Relaxed structures: amorphous SiO2/HfO2 with an oxide layer of 50% Ba and 50% Sm

Each slab has the added oxide between SiO2 below and HfO2 above. Learned potentials melted, quenched and relaxed it. DFT then relaxed only its middle, for up to 12 steps.

A slab (Ba4Hf24O106Si24Sm4), relaxed in r2SCAN:
162
Lattice="10.5 0 0 0 10.5 0 0 0 30" pbc="T T F"
O 6.786 10.088 5.477
O 1.712 0.873 5.606
O 9.535 0.22 5.682
O 4.285 0.281 5.67
O 4.627 8.132 5.736
O 7.779 2.079 6.036
O 3.583 2.873 6.029
O 4.343 5.45 5.984
O 2.183 6.984 6.052
Si 5.308 9.598 6.088
Si 8.001 0.454 6.215
Si 3.167 1.306 6.238
Si 0.483 0.132 6.417
Si 3.774 6.914 6.448
O 9.868 6.897 6.361
O 8.024 4.979 6.628
O 0.832 9.074 6.69
Si 4.42 4.039 6.812
Si 0.841 7.464 6.84
Si 7.532 3.424 6.96
O 5.934 3.531 7.019
Si 8.569 6.41 7.251
O 7.524 7.674 7.493
O 5.565 9.463 7.685
O 7.997 10.326 7.744
O 3.092 1.121 7.843
O 0.487 0.898 7.864
O 3.866 6.94 8.092
Si 7.041 9.083 8.246
O 8.294 2.97 8.312
O 3.903 4.361 8.326
O 1.005 6.893 8.364
Si 1.804 0.98 8.809
O 9.058 6.115 8.761
Si 3.947 5.738 9.199
O 1.659 2.516 9.463
Si 0.017 6.219 9.471
O 6.325 2.272 9.769
Si 7.875 2.523 9.771
O 7.189 9.015 9.832
O 0.39 4.7 9.873
O 5.317 5.866 10.04
O 1.875 10.445 10.055
O 2.738 5.324 10.207
Si 1.809 3.908 10.287
O 4.833 0.364 10.423
O 3.923 2.932 10.743
O 10.303 7.112 10.793
Si 5.139 1.917 10.875
O 4.546 8.129 10.923
O 8.792 2.551 10.985
Si 5.322 6.754 11.414
Si 7.331 8.677 11.411
Si 4.672 9.649 11.463
O 6.916 7.124 11.648
Si 1.829 10.325 11.711
O 1.688 3.731 11.918
O 8.797 8.972 11.953
O 0.9 9.085 12.114
Si 10.171 8.042 12.158
O 6.176 9.567 12.211
O 3.333 9.993 12.296
O 1.3 1.171 12.392
O 5.668 2.115 12.394
Ba 9.051 4.77 12.402
O 4.694 6.023 12.65
Sm 4.123 3.871 12.838
Si 1.281 2.632 13.12
O 10.017 7.085 13.402
O 10.39 3.056 13.735
O 2.537 2.833 14.13
Ba 6.801 0.566 14.458
O 7.745 4.75 14.53
O 4.996 4.175 14.971
Si 6.594 4.127 15.477
O 9.509 0.166 15.583
O 4.547 0.884 15.614
O 7.003 2.609 15.862
Ba 9.48 6.502 15.973
Ba 9.618 2.549 16.114
O 4.159 8.361 16.215
Sm 3.449 2.841 16.307
Sm 4.166 6.213 16.556
O 6.44 5.145 16.75
O 0.726 8.674 16.742
O 2.057 1.151 16.829
O 2.298 4.843 16.759
Si 9.869 9.652 16.763
Hf 3.625 10.162 16.766
O 8.603 8.622 16.92
O 5.05 10.468 18.223
O 10.277 10.481 18.186
O 0.212 3.133 18.417
O 5.296 3.15 18.402
O 0.215 6.46 18.404
O 8.012 6.401 18.533
O 5.319 6.516 18.47
O 2.763 6.723 18.511
Sm 6.762 8.377 18.453
O 2.705 3.021 18.619
O 7.903 3.128 18.59
O 2.526 9.959 18.631
O 7.713 10.444 18.594
Hf 1.483 4.828 18.727
Hf 1.341 8.206 18.696
Hf 1.377 1.381 18.811
Hf 6.624 4.861 18.838
Hf 6.545 1.52 18.923
Hf 9.294 6.584 20.049
O 10.375 8.462 20.008
Hf 9.13 10.2 20.04
Hf 4.049 3.157 20.122
Hf 9.312 3.157 20.091
Hf 4.066 6.705 20.116
Hf 3.982 10.107 20.118
O 5.127 8.47 20.157
O 10.383 1.36 20.276
O 5.188 4.87 20.34
O 10.443 4.852 20.27
O 5.16 1.386 20.375
O 2.648 4.897 20.447
O 2.606 1.329 20.504
O 7.902 4.862 20.547
O 2.598 8.325 20.547
O 7.931 8.396 20.46
O 7.839 1.456 20.569
O 3.771 3.137 22.198
O 9.022 3.133 22.194
O 3.772 6.635 22.197
O 9.021 6.632 22.195
O 3.771 10.134 22.197
O 9.021 10.131 22.195
O 1.243 3.133 22.393
O 6.494 3.132 22.392
O 1.244 6.634 22.392
O 6.492 6.632 22.39
O 1.243 10.135 22.392
O 6.492 10.133 22.39
Hf 2.356 1.384 22.681
Hf 7.606 1.382 22.677
Hf 2.356 4.886 22.681
Hf 7.607 4.883 22.677
Hf 2.357 8.385 22.68
Hf 7.606 8.383 22.677
Hf 5.021 3.133 23.782
Hf 10.269 3.132 23.781
Hf 5.02 6.632 23.781
Hf 10.268 6.632 23.78
Hf 5.02 10.132 23.782
Hf 10.27 10.132 23.781
O 0.914 1.382 24.205
O 3.722 1.386 24.155
O 6.165 1.382 24.203
O 8.972 1.385 24.152
O 0.913 4.883 24.203
O 3.722 4.889 24.157
O 6.165 4.881 24.203
O 8.972 4.884 24.153
O 0.914 8.383 24.205
O 3.723 8.385 24.156
O 6.165 8.382 24.201
O 8.972 8.383 24.152

A slab (Ba4Hf24O106Si24Sm4), relaxed in r2SCAN:
162
Lattice="10.5 0 0 0 10.5 0 0 0 29" pbc="T T F"
O 10.209 9.089 5.099
O 7.659 10.104 5.089
O 9.969 1.146 5.186
O 5.818 1.536 5.204
O 5.078 9.391 5.164
O 4.571 6.675 5.28
O 2.568 8.235 5.299
O 1.618 2.688 5.449
Si 9.177 10.267 5.619
Si 6.171 0 5.665
O 4.926 4.071 5.65
O 2.42 5.132 5.69
O 7.561 3.459 5.838
Si 4.148 8.184 5.753
Si 1.2 8.951 5.813
O 1.77 10.483 5.825
Si 0.911 1.338 5.955
Si 6.017 2.934 6.043
Si 4.015 5.354 6.068
Si 1.333 4.062 6.284
O 10.188 4.301 6.29
Si 8.727 3.839 6.928
O 0.701 8.116 7.117
O 6.209 0.022 7.295
O 9.097 10.41 7.259
O 4.386 8.223 7.376
O 0.667 1.459 7.555
O 5.759 2.565 7.614
O 4.184 5.686 7.677
O 1.819 3.884 7.805
O 8.077 5.046 7.789
O 8.884 2.545 7.901
Si 9.695 1.157 8.145
Si 5.887 1.155 8.405
Si 4.749 7.035 8.436
O 6.361 6.863 8.646
O 1.794 6.394 8.7
Si 0.97 7.788 8.652
Si 1.808 4.834 9.105
Si 7.246 5.545 9.093
O 4.63 0.778 9.348
O 10.095 7.675 9.412
O 1.671 9.091 9.354
O 10.028 0.447 9.539
O 7.149 1.229 9.495
O 6.199 4.564 9.889
O 4.318 7.488 9.884
O 2.149 0.952 9.979
O 0.559 4.352 10.036
O 3.122 4.699 10.053
Si 0.983 10.368 10.088
O 8.282 5.933 10.259
Ba 8.192 8.732 10.371
Si 3.617 0.652 10.648
Si 7.166 1.324 11.162
O 3.567 9.572 11.251
Si 4.08 8.044 11.382
Si 6.073 4.238 11.49
Si 0.506 3.973 11.62
Si 3.154 5.22 11.579
O 8.703 1.326 11.719
O 6.45 2.695 11.668
O 0.45 10.239 11.651
O 6.514 10.49 11.703
O 2.988 6.846 11.845
O 3.744 1.608 11.887
O 0.545 2.395 11.893
Si 8.543 5.803 11.883
O 4.629 4.753 12.114
O 9.656 4.639 12.218
O 1.831 4.645 12.325
Si 10.177 1.071 12.366
O 7.109 5.128 12.403
O 8.902 7.219 12.438
O 5.25 7.932 12.466
Ba 0.94 7.617 13.616
Sm 5.859 9.883 13.816
O 10.373 0.889 13.905
Sm 2.61 1.264 13.9
Sm 5.093 6.278 14.317
O 4.738 1.073 14.556
O 2.353 9.599 14.719
O 1.957 3.071 14.974
O 2.998 6.451 15.025
O 7.597 9.601 15.102
O 4.639 4.3 15.226
O 10.498 6.086 15.319
O 7.05 6.401 15.431
Ba 8.502 4.238 15.502
O 5.109 8.425 15.592
Hf 2.731 4.601 15.879
Hf 7.154 8.125 16.314
Ba 10.222 0.088 16.404
Sm 5.04 2.307 16.404
Hf 3.285 9.077 16.418
O 3.415 0.439 17.002
O 7.092 2.473 17.075
Hf 0.123 6.634 17.167
O 9.028 8.213 17.215
O 1.419 8.396 17.241
O 3.515 3.615 17.548
O 9.207 5.243 17.628
O 1.8 5.505 17.584
O 1.275 1.504 18.158
O 9.027 1.302 18.298
O 6.62 8.337 18.271
O 3.795 8.507 18.431
O 5.169 1.464 18.678
Hf 3.166 1.387 18.893
Hf 7.161 1.677 18.961
O 4.87 5.882 18.995
Hf 3.098 4.945 19.102
O 10.385 7.132 19.246
Hf 8.69 8.509 19.277
Hf 1.543 8.484 19.351
O 10.369 9.735 19.389
Hf 5.204 7.714 19.493
Hf 10.493 1.505 19.589
Hf 9.022 4.897 19.55
O 10.323 3.46 19.749
O 2.76 3.138 19.945
O 7.663 3.407 19.853
O 7.676 10.225 19.905
O 2.498 10.281 19.921
O 7.876 6.705 19.952
O 2.498 6.757 19.959
O 1.048 1.47 21.544
O 6.299 1.473 21.548
O 1.054 4.973 21.546
O 6.302 4.971 21.547
O 1.051 8.475 21.547
O 6.302 8.474 21.548
O 3.577 1.472 21.746
O 8.828 1.471 21.743
O 3.581 4.971 21.744
O 8.83 4.972 21.741
O 3.58 8.473 21.744
O 8.829 8.472 21.75
Hf 2.466 3.222 22.031
Hf 7.716 3.222 22.03
Hf 2.468 6.722 22.03
Hf 7.718 6.721 22.032
Hf 2.466 10.221 22.029
Hf 7.716 10.222 22.033
Hf 5.052 1.471 23.135
Hf 10.303 1.47 23.131
Hf 5.054 4.97 23.134
Hf 10.303 4.97 23.132
Hf 5.054 8.472 23.133
Hf 10.306 8.471 23.135
O 1.099 3.221 23.501
O 6.349 3.22 23.504
O 1.101 6.723 23.503
O 6.351 6.72 23.504
O 1.101 10.223 23.503
O 6.35 10.223 23.506
O 3.907 3.222 23.559
O 9.158 3.222 23.554
O 3.91 6.722 23.556
O 9.159 6.719 23.558
O 3.908 10.222 23.557
O 9.16 10.223 23.559

A slab (Ba4Hf24O106Si24Sm4), relaxed in r2SCAN:
162
Lattice="10.5 0 0 0 10.5 0 0 0 30" pbc="T T F"
O 7.376 3.233 5.324
O 6.539 0.26 5.732
Si 7.037 1.801 6.109
O 9.09 5.178 6.224
O 6.461 5.6 6.278
Si 7.638 4.477 6.365
O 8.537 1.467 6.637
O 4.227 7.091 6.738
O 10.352 9.984 6.694
O 5.668 2.308 6.849
O 6.605 8.215 6.797
O 0.634 2.072 6.917
Si 6.073 9.755 6.949
O 10.481 7.232 6.952
Si 5.798 6.813 7.107
O 4.453 9.65 7.086
Si 9.944 0.983 7.223
O 2.06 8.692 7.219
O 3.15 3.108 7.314
O 0.946 4.693 7.326
Si 10.15 5.696 7.349
Si 0.469 8.68 7.469
Si 3.575 8.362 7.556
Si 1.544 3.213 7.655
O 7.687 3.846 7.863
Si 4.573 2.698 7.975
O 6.627 10.364 8.364
O 5.784 6.479 8.714
O 9.738 0.863 8.824
O 9.519 5.755 8.843
O 4.537 1.378 8.931
O 5.279 3.87 8.889
O 3.736 7.984 9.145
O 0.088 8.867 9.051
O 1.504 2.949 9.243
Si 6.876 3.673 9.247
Si 5.978 0.838 9.496
O 6.934 2.13 9.788
Si 4.833 7.006 9.892
Si 9.766 10.032 9.906
O 8.15 9.683 10.147
O 2.116 0.497 10.314
O 7.632 4.62 10.345
Si 8.771 5.844 10.266
Si 1.738 2.029 10.548
O 8.09 7.217 10.686
O 4.026 5.96 10.772
O 5.646 8.064 10.816
O 5.824 10.459 10.842
Si 6.923 9.12 11.054
Sm 3.558 9.663 11.316
O 0.383 2.219 11.446
O 2.945 2.736 11.394
O 10.002 5.76 11.364
O 10.299 9.835 11.419
O 2.56 7.834 12.014
Si 3.23 6.362 12.205
O 1.998 5.266 12.333
Sm 9.33 8.014 12.442
O 7.306 9.019 12.606
Si 0.427 5.356 12.664
Si 0.214 2.46 13.043
Si 3.183 2.536 12.986
O 3.609 0.909 13.078
O 10.239 4.005 13.224
O 4.377 6.32 13.308
O 4.67 9.321 13.427
O 4.264 3.437 13.634
Ba 6.585 3.941 13.62
O 1.711 2.376 13.738
O 0.164 6.541 13.731
O 7.904 6.516 13.726
O 9.797 1.395 13.767
Sm 5.956 7.59 14.146
Si 4.612 0.211 14.245
Ba 1.254 10.035 14.226
O 5.856 1.115 14.668
O 9.477 8.548 15.194
Hf 9.201 6.437 15.277
O 3.654 0.047 15.607
Ba 8.283 0.634 15.57
O 8.597 4.586 15.626
O 5.569 5.152 15.892
O 5.866 8.932 15.97
O 2.954 5.672 16.289
O 0.348 0.028 16.544
O 3.738 3.244 16.7
O 0.252 6.552 16.695
O 2.107 8.127 16.659
O 7.049 2.725 16.755
Si 4.239 4.774 16.77
O 7.767 6.851 16.803
Sm 5.231 1.685 17.128
Hf 7.28 4.662 17.061
Si 1.837 6.543 17.087
Hf 3.842 9.131 17.118
Hf 10.353 8.796 17.193
Ba 1.607 2.041 17.728
Hf 6.767 8.377 17.705
O 4.839 7.457 17.803
O 8.518 9.549 18.044
O 5.46 10.097 18.125
O 4.93 4.893 18.331
O 2.768 10.255 18.328
O 2.018 6.143 18.619
O 8.196 4.687 18.764
O 0.518 8.653 19.029
O 0.389 3.562 19.195
O 5.358 1.999 19.416
O 8.778 1.874 19.498
O 6.389 8.274 19.715
O 2.975 3.308 19.779
Hf 4.954 6.815 19.778
Hf 8.79 0.025 19.935
Hf 9.169 3.807 20.114
Hf 1.68 4.83 20.103
O 3.695 8.452 20.139
Hf 5.121 10.193 20.142
Hf 4.845 3.744 20.176
Hf 1.919 9.542 20.15
O 6.273 5.452 20.519
O 0.146 0.222 20.642
O 6.959 0.253 20.712
O 3.352 0.45 20.738
O 10.351 5.442 20.744
O 3.545 5.617 20.72
O 1.662 4.276 22.303
O 5.156 4.277 22.302
O 8.659 4.281 22.297
O 1.656 9.527 22.3
O 5.165 9.528 22.298
O 8.655 9.529 22.301
O 1.658 1.552 22.5
O 5.161 1.552 22.494
O 8.659 1.557 22.485
O 1.661 6.802 22.496
O 5.159 6.804 22.492
O 8.658 6.805 22.493
Hf 3.408 0.44 22.783
Hf 6.911 0.437 22.783
Hf 10.406 0.44 22.784
Hf 3.409 5.687 22.788
Hf 6.908 5.689 22.783
Hf 10.408 5.691 22.783
Hf 1.659 3.025 23.888
Hf 5.16 3.022 23.885
Hf 8.659 3.023 23.88
Hf 1.659 8.274 23.884
Hf 5.16 8.273 23.883
Hf 8.658 8.274 23.884
O 3.41 1.874 24.311
O 6.913 1.872 24.308
O 10.404 1.876 24.311
O 3.408 4.315 24.262
O 6.907 4.314 24.253
O 10.407 4.317 24.255
O 3.41 7.126 24.311
O 6.907 7.123 24.31
O 10.408 7.125 24.309
O 3.409 9.566 24.252
O 6.908 9.566 24.259
O 10.403 9.567 24.256

A slab (Ba4Hf24O106Si24Sm4), relaxed in r2SCAN:
162
Lattice="10.5 0 0 0 10.5 0 0 0 30" pbc="T T F"
O 6.931 1.698 5.45
O 6.355 4.455 5.68
O 7.755 9.486 5.675
O 8.863 3.273 5.799
O 6.727 7.056 5.949
O 9.401 7.14 6.037
Si 7.271 3.165 6.094
Si 6.895 0.259 6.252
O 0.881 2.665 6.287
Si 8.002 7.991 6.336
O 5.298 10.439 6.254
O 4.234 6.1 6.364
Si 5.842 5.8 6.495
O 1.516 6.285 6.503
O 3.029 1.208 6.872
Si 10.006 3.238 6.937
O 3.01 3.944 6.895
Si 10.464 6.344 7.043
Si 2.876 5.554 7.088
Si 2.219 2.569 7.206
O 10.113 4.796 7.382
Si 4.367 0.51 7.458
O 7.133 3.147 7.707
O 7.339 0.576 7.811
O 8.03 8.326 7.921
O 6.109 5.636 8.082
O 9.803 2.257 8.255
O 5.075 1.674 8.36
O 4.183 9.731 8.42
O 10.271 7.116 8.467
Si 6.678 1.872 8.578
O 2.779 5.827 8.688
O 1.797 2.549 8.786
Si 8.895 7.682 9.126
Si 0.388 2.074 9.472
Si 6.164 6.476 9.47
O 5.577 7.978 9.54
O 0.319 0.483 9.847
O 7.775 6.68 9.86
Si 4.796 9.337 9.874
O 7.204 2.042 10.088
Si 3.388 5.806 10.195
O 9.346 8.741 10.284
O 5.925 10.392 10.315
O 5.051 5.681 10.36
O 2.878 7.32 10.452
O 0.185 2.894 10.835
Si 10.399 9.849 10.905
Si 6.394 1.152 11.177
O 3.839 9.42 11.219
O 2.769 4.845 11.286
O 1.173 9.031 11.43
Si 2.631 8.367 11.614
O 5.22 2.113 11.731
O 9.247 4.95 11.73
Si 9.936 3.594 12.108
O 9.713 10.42 12.252
O 7.216 0.576 12.42
O 8.975 2.447 12.764
Ba 8.939 6.976 12.871
O 2.735 7.653 13.042
Si 8.679 0.886 13.095
Si 5.024 2.688 13.211
O 0.5 3.952 13.381
Sm 2.485 5.345 13.382
O 3.407 2.983 13.509
O 6.028 3.89 13.584
O 6.795 6.522 14.068
O 5.027 1.451 14.315
O 2.55 0.358 14.45
Si 5.924 5.261 14.542
Ba 4.679 8.91 14.524
O 8.645 0.541 14.626
Si 3.364 1.688 14.626
O 4.326 5.578 14.607
Si 0.08 4.023 15.041
O 9.259 4.945 15.23
O 1.385 4.923 15.572
O 10.445 2.586 15.689
O 10.057 7.6 15.874
Ba 0.302 10.442 15.899
O 3.233 2.4 16.066
O 6.317 4.903 16.076
O 6.69 8.647 16.131
Ba 7.9 2.7 16.231
O 2.615 7.175 16.371
Sm 7.964 6.763 16.452
Sm 3.797 4.938 16.851
Hf 0.807 6.528 16.915
O 4.629 10.198 16.95
Hf 3.664 1.324 17.725
Hf 6.65 9.699 17.766
O 7.995 0.729 17.968
O 2.106 10.407 17.99
O 4.664 3.171 18.067
O 4.799 6.426 18.119
Sm 3.376 8.455 18.117
O 9.345 5.858 18.215
O 8.127 8.334 18.237
O 1.949 5.139 18.532
O 1.228 7.704 18.542
O 1.961 2.162 18.714
O 8.822 3.157 19.005
O 5.258 1.003 19.102
O 5.436 8.678 19.184
Hf 8.649 1.312 19.839
O 6.625 4.789 19.832
Hf 8.852 4.893 19.826
O 10.086 10.184 19.779
Hf 1.482 0.473 19.932
Hf 5.293 3.16 19.948
Hf 1.981 3.6 20.033
Hf 5.305 6.39 20.002
Hf 1.53 6.511 20.089
Hf 8.713 8.571 20.066
O 3.896 4.665 20.266
O 3.22 9.956 20.306
O 7.364 10.086 20.284
O 0.321 4.786 20.453
O 3.416 7.271 20.54
Hf 5.182 10.163 20.518
O 0.254 2.062 20.628
O 3.493 2.229 20.716
O 6.988 2.208 20.706
O 7.141 7.312 20.667
O 10.348 7.467 20.701
O 1.772 0.809 22.279
O 5.275 0.809 22.278
O 8.771 0.803 22.276
O 1.767 6.058 22.276
O 5.273 6.06 22.274
O 8.776 6.053 22.274
O 1.773 3.334 22.467
O 5.272 3.335 22.465
O 8.772 3.329 22.47
O 1.773 8.584 22.468
O 5.272 8.586 22.465
O 8.774 8.58 22.467
Hf 0.023 2.215 22.759
Hf 3.522 2.219 22.759
Hf 7.021 2.216 22.761
Hf 0.022 7.464 22.76
Hf 3.521 7.47 22.757
Hf 7.021 7.467 22.755
Hf 1.772 4.802 23.858
Hf 5.273 4.803 23.855
Hf 8.773 4.801 23.859
Hf 8.773 10.049 23.859
Hf 1.773 10.051 23.86
Hf 5.273 10.052 23.859
O 0.02 0.841 24.231
O 3.523 0.843 24.23
O 7.023 0.843 24.234
O 0.02 6.091 24.235
O 3.521 6.094 24.226
O 7.022 6.094 24.227
O 0.024 3.65 24.285
O 3.523 3.653 24.285
O 7.019 3.653 24.285
O 0.023 8.9 24.287
O 3.524 8.901 24.286
O 7.021 8.901 24.282

A slab (Ba4Hf24O106Si24Sm4), relaxed in r2SCAN:
162
Lattice="10.5 0 0 0 10.5 0 0 0 30" pbc="T T F"
O 0.493 5.216 5.409
O 2.573 7.153 5.597
O 10.473 7.84 5.852
O 10.097 2.412 6.012
Si 1.056 6.641 6.034
O 5.292 7.533 6.116
O 3.752 9.564 6.149
O 7.954 8.522 6.262
Si 0.107 3.94 6.401
Si 3.743 7.962 6.449
O 7.368 5.939 6.477
O 5.491 1.182 6.615
Si 6.806 7.455 6.732
O 10.063 10.273 6.739
Si 9.496 8.738 6.804
O 2.925 1.389 6.888
Si 4.159 0.345 7.041
O 8.011 1.134 7.149
Si 9.605 1.288 7.121
O 1.523 3.655 7.105
O 6.892 3.44 7.269
O 9.396 4.462 7.339
Si 6.64 1.864 7.546
Si 7.82 4.749 7.502
O 1.114 6.364 7.626
Si 2.595 2.684 7.778
O 3.295 7.754 8.013
O 3.906 3.559 8.098
O 6.683 7.696 8.344
O 9.544 8.254 8.365
O 10.08 1.79 8.615
O 5.128 5.672 8.566
O 4.412 10.347 8.577
Si 2.109 6.927 8.758
O 7.615 5.301 9.02
O 6.284 1.548 9.112
O 2.072 2.208 9.215
Si 4.027 4.717 9.219
Si 6.416 6.373 9.228
O 2.702 5.622 9.459
Si 5.485 0.28 9.728
O 1.343 8.022 9.679
Si 0.545 2.263 9.816
Si 10.225 7.805 9.788
O 6.672 9.726 10.137
O 0.09 3.722 10.37
O 10.272 6.296 10.463
O 4.334 4.127 10.708
O 6.028 6.781 10.741
O 9.411 8.877 10.674
O 4.569 0.627 10.988
O 0.348 1.193 10.995
Si 7.965 9.494 11.099
Si 0.361 4.994 11.369
O 8.317 0.447 11.727
O 1.987 4.727 11.781
Si 3.432 3.971 12.075
O 7.539 8.329 12.142
Si 9.814 0.938 12.212
Si 6.17 7.419 12.236
Si 3.701 0.83 12.326
O 3.154 2.365 12.339
O 2.502 10.279 12.578
O 5.034 8.525 12.687
O 10.311 5.184 12.854
O 10.371 10.174 13.057
O 9.636 2.197 13.151
O 3.991 4.57 13.448
O 6.347 6.371 13.383
O 4.798 0.57 13.544
Si 1.356 10.173 13.794
Ba 2.176 6.629 13.909
Si 5.322 9.53 13.982
Ba 8.87 7.321 14.26
Sm 0.739 3.222 14.48
O 1.356 8.79 14.544
O 6.809 9.607 14.517
O 1.532 1.039 14.614
Ba 7.715 1.514 14.84
Sm 5.658 5.043 15.169
O 7.874 5.183 15.226
O 4.285 9.117 15.176
O 0.226 5.755 15.805
O 9.605 2.884 15.948
Ba 3.737 1.398 16.101
O 5.926 2.958 16.07
O 3.168 6.427 16.273
O 1.879 3.137 16.464
Hf 9.214 4.685 16.527
O 5.962 6.777 16.59
Hf 4.312 7.895 16.714
Sm 1.485 6.271 17.959
O 2.888 8.632 18.018
O 7.918 4.884 18.12
O 5.283 0.806 18.306
O 7.902 0.954 18.251
Hf 1.207 2.794 18.28
Sm 6.521 2.879 18.316
O 10.455 4.511 18.293
O 0.107 0.982 18.359
O 5.304 4.884 18.413
O 0.265 8.231 18.431
O 7.918 8.191 18.368
O 5.364 8.263 18.495
O 2.613 1.263 18.608
Hf 6.656 6.475 18.651
Hf 1.374 9.915 18.844
Hf 6.834 9.876 18.856
O 2.536 4.08 19.038
O 2.968 6.547 19.674
Hf 4.118 1.002 19.936
Hf 9.244 1.196 19.899
Hf 9.362 8.061 19.926
O 8.139 2.941 19.995
Hf 9.266 4.661 19.968
Hf 4.081 4.814 19.958
Hf 3.974 8.195 20.006
O 8.094 6.377 20.139
O 0.18 2.838 20.347
O 5.021 2.857 20.283
O 2.83 9.852 20.299
O 8.166 9.901 20.304
O 0.1 6.355 20.391
O 5.421 6.506 20.421
O 0.158 9.885 20.437
O 5.428 9.917 20.444
O 4.223 1.147 22.074
O 9.474 1.144 22.07
O 9.475 4.645 22.066
O 4.223 4.651 22.077
O 4.223 8.147 22.077
O 9.472 8.144 22.067
O 1.503 1.143 22.274
O 6.753 1.143 22.261
O 1.504 4.642 22.271
O 6.753 4.643 22.262
O 1.504 8.145 22.272
O 6.75 8.141 22.268
Hf 0.391 2.893 22.556
Hf 5.638 2.893 22.552
Hf 0.391 6.393 22.552
Hf 5.636 6.391 22.56
Hf 0.39 9.892 22.555
Hf 5.638 9.893 22.554
Hf 2.977 1.143 23.662
Hf 8.224 1.141 23.652
Hf 2.976 4.643 23.663
Hf 8.226 4.64 23.651
Hf 2.976 8.143 23.664
Hf 8.227 8.14 23.653
O 4.273 2.896 24.029
O 9.521 2.896 24.026
O 4.273 6.394 24.038
O 9.522 6.391 24.023
O 4.275 9.896 24.033
O 9.522 9.889 24.027
O 1.831 2.893 24.088
O 7.08 2.891 24.075
O 1.83 6.394 24.083
O 7.081 6.389 24.081
O 1.832 9.894 24.087
O 7.081 9.894 24.076

A slab (Ba4Hf24O106Si24Sm4), relaxed in r2SCAN:
162
Lattice="10.5 0 0 0 10.5 0 0 0 30" pbc="T T F"
O 1.396 0.926 5.48
O 4.021 1.155 5.521
O 2.792 8.955 5.526
O 6.609 2.054 5.675
O 0.823 3.657 5.785
Si 2.76 0.124 5.94
O 9.337 1.757 5.927
O 4.731 3.863 6.05
O 4.261 6.503 5.977
Si 0.438 2.083 6.17
Si 5.057 2.26 6.208
O 1.676 6.366 6.374
Si 2.963 7.455 6.357
O 9.622 5.495 6.586
Si 7.914 2.068 6.68
Si 0.707 5.04 6.723
Si 5.08 5.308 6.775
O 6.716 5.609 6.787
O 8.079 3.522 7.384
Si 8.201 5.135 7.356
O 2.84 0.066 7.559
O 0.707 1.94 7.752
O 5.08 1.998 7.821
O 3.342 8.028 7.834
O 7.493 1.018 7.871
O 5.368 9.921 8.134
O 1.086 4.467 8.236
O 4.499 5.243 8.304
Si 3.788 9.513 8.327
Si 6.01 0.874 8.55
O 8.447 5.785 8.813
Si 0.792 3.009 8.955
O 9.841 2.882 9.647
O 9.415 0.14 9.764
Si 4.722 5.527 9.924
O 9.57 7.938 9.9
O 3.484 9.526 9.905
O 1.942 2.642 10.058
Si 9.077 6.404 10.149
O 4.88 7.183 10.104
O 5.94 0.875 10.206
Si 9.447 1.579 10.522
O 5.816 4.565 10.473
O 7.402 9.237 10.52
Si 9.033 9.292 10.621
O 10.381 5.56 10.693
Si 4.124 8.394 10.856
O 3.384 5.353 11.004
Si 6.382 10.196 11.295
O 8.01 6.393 11.361
O 0.243 1.314 11.538
O 8.264 1.934 11.507
Si 1.527 2.291 11.594
O 2.933 7.861 11.801
O 5.173 9.193 11.808
Si 0.305 5.098 12.184
O 9.439 9.439 12.17
Ba 5.797 2.94 12.305
O 0.931 3.633 12.275
Si 2.996 6.304 12.257
O 2.644 1.609 12.545
O 6.818 0.185 12.765
O 1.477 6.063 12.791
Si 8.047 5.966 12.931
O 9.562 5.303 13.183
Sm 9.096 0.95 13.431
O 6.977 4.896 13.389
O 4.014 6.275 13.523
O 8.016 7.29 13.858
Ba 0.17 8.275 14.103
O 0.737 0.668 14.221
Si 2.198 1.31 14.159
Sm 6.617 8.92 14.23
O 7.673 2.022 14.832
O 2.302 2.831 14.768
O 3.253 0.314 14.923
O 4.761 2.542 15.181
Si 4.074 6.415 15.168
O 8.539 9.928 15.274
O 5.291 7.395 15.643
O 4.353 4.877 15.655
O 2.613 6.93 15.696
Si 3.433 3.442 15.815
Ba 7.202 4.354 15.778
O 10.101 6.588 16.129
O 6.007 10.139 16.098
Hf 4.515 0.944 16.335
Hf 7.763 0.944 16.472
O 2.247 4.275 16.747
Hf 1.24 5.989 16.85
O 3.43 2.37 17.231
O 8.941 2.398 17.177
O 6.166 2.099 17.43
Sm 5.882 8.496 17.87
Ba 9.521 8.413 18.013
O 7.62 10.19 18.315
O 4.18 10.032 18.426
O 1.366 7.094 18.471
O 1.185 9.683 18.517
O 0.797 2.23 18.635
O 0.579 4.756 18.577
Hf 2.391 3.38 18.701
O 7.722 4.331 18.743
Hf 9.579 3.242 18.818
O 4.334 4.388 18.784
O 7.241 7.08 18.896
O 4.307 7.256 18.889
Hf 6 3.312 19.025
Hf 2.659 8.545 19.155
O 3.09 1.915 19.929
O 9.042 1.802 20.034
Sm 0.746 0.608 20.118
O 6.046 1.767 20.231
Hf 7.932 5.828 20.232
O 9.587 6.992 20.204
Hf 7.762 0.275 20.254
Hf 4.387 0.494 20.289
Hf 4.104 5.807 20.269
Hf 0.756 5.985 20.278
O 2.455 4.54 20.574
O 9.573 4.488 20.699
O 6.004 4.83 20.7
O 2.478 7.107 20.684
O 6.01 9.679 20.723
O 9.403 9.745 20.718
O 2.705 9.784 20.759
O 0.768 0.446 22.391
O 4.278 0.446 22.393
O 7.768 0.446 22.394
O 0.772 5.697 22.391
O 4.276 5.694 22.392
O 7.77 5.696 22.392
O 0.772 3.166 22.58
O 4.274 3.164 22.582
O 7.776 3.166 22.584
O 0.768 8.417 22.595
O 4.272 8.416 22.591
O 7.766 8.415 22.593
Hf 2.524 4.28 22.869
Hf 6.024 4.282 22.869
Hf 9.524 4.28 22.87
Hf 2.52 9.528 22.875
Hf 6.02 9.533 22.881
Hf 9.517 9.529 22.878
Hf 0.77 1.693 23.974
Hf 4.272 1.694 23.976
Hf 7.772 1.694 23.978
Hf 0.769 6.939 23.981
Hf 4.27 6.94 23.98
Hf 7.767 6.94 23.982
O 2.52 0.394 24.348
O 2.52 5.641 24.347
O 9.521 5.643 24.349
O 6.021 0.398 24.357
O 9.517 0.394 24.35
O 2.521 2.836 24.394
O 6.023 2.84 24.395
O 9.525 2.838 24.4
O 6.021 5.643 24.351
O 2.52 8.083 24.403
O 6.017 8.087 24.41
O 9.516 8.084 24.405
